Relaxed structures: In0.625Al0.375As0.9375Sb0.0625/In0.75Ga0.25As on InAs0.9375Sb0.0625(110)

Each layer is strained to the substrate's lattice, and an alloy is one quasirandom cell.

Bulk In0.625Al0.375As0.9375Sb0.0625, strained in its (110) plane (6 Al, 15 As, 10 In and 1 Sb atoms), relaxed in r2SCAN+rVV10:
32
Lattice="8.6465 0 0 0 12.228 0 0 0 8.2817" pbc="T T T"
As 2.183 10.621 0.942
As 6.459 4.523 0.956
In 4.354 6.177 1.013
In 8.608 6.151 0.995
As 6.47 10.515 1.044
In 4.361 12.147 1
As 2.175 4.639 1.061
In 8.619 12.067 1.08
In 2.162 2.979 3.137
In 6.482 2.967 3.136
As 4.441 7.759 3.118
As 8.532 7.75 3.115
In 2.176 9.172 3.144
Al 6.475 9.182 3.139
As 0.004 1.394 3.2
As 4.32 1.401 3.194
Al 8.626 12.085 5.128
As 2.172 4.678 5.157
In 4.354 6.173 5.196
In 8.607 6.151 5.212
As 6.474 10.692 5.163
Al 4.356 12.173 5.2
As 6.462 4.562 5.263
As 2.181 10.796 5.267
As 4.433 1.516 7.149
Sb 8.546 1.534 7.167
In 2.254 3.066 7.227
Al 6.38 3.08 7.225
As 0 7.866 7.23
As 4.323 7.865 7.23
Al 2.165 9.216 7.206
Al 6.484 9.205 7.21

Bulk In0.75Ga0.25As, strained in its (110) plane (16 As, 4 Ga and 12 In atoms), relaxed in r2SCAN+rVV10:
32
Lattice="8.6465 0 0 0 12.228 0 0 0 8.3397" pbc="T T T"
As 2.162 10.57 0.945
As 2.171 4.57 1.044
As 6.475 4.6 1.036
In 0.019 6.119 1.02
In 4.305 6.111 1.021
As 6.488 10.659 1.045
In 0.02 12.176 1.024
In 4.305 12.171 1.027
As 0.007 1.542 3.137
As 4.309 1.453 3.232
In 2.178 3.06 3.191
In 6.464 3.07 3.192
As 4.323 7.571 3.216
As 8.644 7.6 3.226
In 2.179 9.122 3.175
In 6.465 9.128 3.185
As 2.162 4.774 5.213
As 6.482 4.801 5.231
Ga 4.303 6.148 5.231
Ga 0.019 6.155 5.23
As 6.385 10.802 5.215
In 0.017 12.185 5.229
Ga 4.309 12.2 5.232
As 2.261 10.714 5.298
As 4.321 1.48 7.196
In 2.18 3.066 7.236
In 6.464 3.071 7.241
As 0.1 7.688 7.193
As 4.229 7.659 7.207
Ga 2.188 9.141 7.236
In 6.47 9.128 7.243
As -0.001 1.57 7.288

A superlattice of the two layers (12 Al, 62 As, 8 Ga, 44 In and 2 Sb atoms), relaxed in r2SCAN:
128
Lattice="8.6465 0 0 0 12.228 0 0 0 33.2427" pbc="T T T"
As 2.163 10.574 0.877
In 0.001 6.14 1.012
In 4.325 6.123 1.032
In 0.005 12.133 1.001
In 4.323 12.13 0.992
As 2.165 4.582 1.092
As 6.485 4.575 1.082
As 6.489 10.594 1.128
As 4.435 7.786 3.085
As 8.536 7.772 3.107
In 2.167 9.196 3.133
As 0.011 1.378 3.19
As 4.316 1.386 3.199
In 6.487 2.949 3.185
In 2.161 2.959 3.175
Al 6.482 9.207 3.167
Al 8.625 12.079 5.125
As 2.176 4.693 5.162
In 4.356 6.195 5.176
In 8.607 6.162 5.205
As 6.472 10.694 5.194
Al 4.356 12.174 5.212
As 6.458 4.574 5.286
As 2.182 10.801 5.272
As 4.433 1.524 7.155
Sb 8.544 1.546 7.152
In 2.255 3.077 7.23
Al 6.377 3.092 7.241
As 4.323 7.87 7.229
As 8.645 7.87 7.233
Al 2.165 9.22 7.211
Al 6.483 9.208 7.226
As 2.181 10.627 9.228
As 6.458 4.531 9.25
As 2.173 4.646 9.344
In 4.352 6.184 9.3
In 8.607 6.159 9.285
As 6.471 10.526 9.328
In 4.359 12.154 9.288
In 8.62 12.08 9.351
In 2.16 2.992 11.421
In 6.48 2.976 11.426
As 4.439 7.767 11.407
As 8.528 7.756 11.41
In 2.171 9.179 11.435
Al 6.473 9.188 11.411
As 0.003 1.403 11.477
As 4.317 1.411 11.482
As 2.171 4.699 13.436
As 6.471 10.7 13.418
Al 8.622 12.086 13.399
As 6.459 4.577 13.549
In 4.353 6.197 13.502
In 8.604 6.17 13.521
Al 4.354 12.176 13.482
As 2.177 10.802 13.561
As 4.428 1.514 15.43
Sb 8.542 1.533 15.433
In 2.251 3.052 15.474
Al 6.374 3.079 15.495
As 4.322 7.898 15.542
As 8.642 7.886 15.55
Al 2.16 9.245 15.52
Al 6.484 9.234 15.466
As 6.448 4.543 17.478
As 6.471 10.59 17.525
As 2.178 4.627 17.572
In 8.62 6.126 17.567
In 4.334 6.16 17.567
As 2.181 10.621 17.571
In 4.344 12.189 17.599
In 8.636 12.117 17.668
As 0.002 1.559 19.713
In 2.179 3.083 19.715
In 6.46 3.086 19.709
In 2.185 9.099 19.744
In 6.456 9.105 19.711
As 4.314 1.47 19.791
As 4.326 7.546 19.802
As 8.637 7.579 19.791
As 6.388 10.795 21.739
As 2.16 4.76 21.773
As 6.485 4.79 21.774
Ga 0.019 6.149 21.798
Ga 4.304 6.131 21.809
In 0.018 12.189 21.796
Ga 4.311 12.198 21.783
As 2.26 10.707 21.854
As 4.324 1.469 23.754
In 2.18 3.053 23.796
In 6.467 3.06 23.787
As 0.1 7.684 23.755
As 4.231 7.654 23.771
Ga 2.188 9.137 23.791
In 6.471 9.129 23.788
As 0 1.558 23.863
As 2.165 10.563 25.841
As 2.174 4.559 25.945
As 6.477 4.589 25.927
In 0.02 6.109 25.915
In 4.308 6.102 25.92
As 6.489 10.645 25.946
In 0.021 12.164 25.934
In 4.309 12.16 25.925
As 0.008 1.529 28.046
As 4.315 1.442 28.128
In 2.18 3.044 28.093
In 6.467 3.059 28.088
As 0 7.592 28.117
As 4.326 7.563 28.113
In 2.182 9.114 28.066
In 6.468 9.123 28.101
As 2.164 4.755 30.116
As 6.486 4.787 30.129
Ga 0.022 6.142 30.114
Ga 4.305 6.131 30.117
In 0.021 12.183 30.146
Ga 4.314 12.196 30.134
As 2.265 10.706 30.186
As 6.389 10.789 30.151
As 4.327 1.481 32.099
As 4.231 7.627 32.09
As 0.101 7.67 32.069
Ga 2.192 9.113 32.107
As -0.001 1.572 32.207
In 2.182 3.078 32.17
In 6.468 3.076 32.155
In 6.468 9.103 32.182
